Relaxed surfaces of LiSb3O8 (P21/c)

Miller indices refer to the conventional cell with roughly a = 5.6 Å, b = 4.6 Å, c = 10.4 Å, beta = 97.2°. A slab's termination, or an adsorbate's site, needn't be the most stable one. Unless it was free, the lattice is the bulk crystal's, which may come from another functional.

A (110) slab (6 Li, 48 O and 18 Sb atoms), relaxed in r2SCAN with the first 28 atoms held:
72
Lattice="7.3427 0 0 -0.8855 10.2617 0 0 0 25.5962" pbc="T T F"
O 2.971 0.95 10.746
O 6.471 4.4 10.853
O 4.147 3.424 11.215
O 0.401 7.018 11.243
Sb 2.25 2.643 11.436
O 3.508 8.538 11.448
Sb 6.039 2.608 11.533
O 0.482 1.856 11.674
O 5.429 0.836 12.036
Li 0 0 12.31
Sb 3.671 0 12.31
O 1.735 4.318 12.27
O 4.722 5.944 12.35
O 1.028 9.426 12.584
O 5.976 8.406 12.946
Sb 0.418 7.653 13.087
O 2.949 1.723 13.172
Sb 4.207 7.619 13.184
O 6.056 3.244 13.377
O 2.31 6.837 13.406
O -0.014 5.862 13.767
O 3.486 9.312 13.874
Sb 1.711 5 14.113
Li 5.382 5 14.113
O 7.278 0.688 14.353
O 3.436 4.138 14.459
O 1.112 3.162 14.821
O 4.708 6.756 14.85
O 5.936 1.105 7.145
O -0.178 3.549 7.349
O 3.518 2.386 7.46
O 6.591 8.69 7.772
Sb 5.414 2.832 7.949
Sb 1.599 2.887 7.923
O 1.2 1.041 8.277
Sb 6.788 0.047 8.558
O 4.742 4.492 8.657
O 0.369 6.083 8.758
O 4.051 9.544 8.803
Li 2.94 0.209 8.867
O 1.742 8.581 9.154
Sb -0.074 7.758 9.427
O 5.997 1.886 9.582
Sb 3.465 7.912 9.613
O 1.78 3.496 9.729
O 5.279 7.062 9.746
O 2.997 6.075 10.042
O -0.774 9.504 10.212
Sb 4.754 5.241 10.494
Li 0.968 5.28 10.459
O 0.514 8.342 15.038
Sb 6.587 2.372 15.133
O 4.787 1.646 15.334
Sb 2.991 2.397 15.301
O 2.449 0.565 15.685
Li 3.427 10.044 15.818
O 1.87 5.803 15.879
O 6.2 4.106 16.014
Sb -0.252 10.097 16.004
O 5.25 9.217 16.342
O 6.53 6.693 16.614
Sb 4.676 7.42 16.63
O -0.06 1.493 16.772
Sb 1.084 7.348 16.781
O 2.901 8.13 16.902
O 2.934 3.119 17.038
O 0.409 9.019 17.516
Li 2.657 4.809 17.715
Sb 6.437 5.01 17.744
O 4.538 5.898 17.818
O 0.878 5.951 18.213
O 6.291 3.86 19.144
